Relaxed structures: Ti3Ir2Ga3

In Ti3Ir2Ga3, a fraction x of the Ir atoms was replaced by Fe. Every composition used one cell of 8 atoms with 2 of these sites, and the atoms and the lattice relaxed.

Ti3FeIrGa3 (P-6), relaxed in PBEsol (our DFT code):
{"group": "P-6", "cell": {"a": 6.808, "c": 2.931}, "sites": [["Fe", "1b", 0, 0, 0.5], ["Ga", "3k", 0.4321, 0.333, 0.5], ["Ir", "1d", "1/3", "2/3", 0.5], ["Ti", "3j", 0.0702, 0.3118, 0]]}

Ti3FeIrGa3 (P-6), relaxed in BEEF-vdW (VASP):
{"group": "P-6", "cell": {"a": 6.909, "c": 2.969}, "sites": [["Fe", "1b", 0, 0, 0.5], ["Ga", "3k", 0.4312, 0.3328, 0.5], ["Ir", "1d", "1/3", "2/3", 0.5], ["Ti", "3j", 0.07, 0.3121, 0]]}

Ti3FeIrGa3 (P-6), relaxed in HSE06 (our DFT code):
{"group": "P-6", "cell": {"a": 6.844, "c": 2.939}, "sites": [["Fe", "1b", 0, 0, 0.5], ["Ga", "3k", 0.4334, 0.3326, 0.5], ["Ir", "1d", "1/3", "2/3", 0.5], ["Ti", "3j", 0.0743, 0.3113, 0]]}
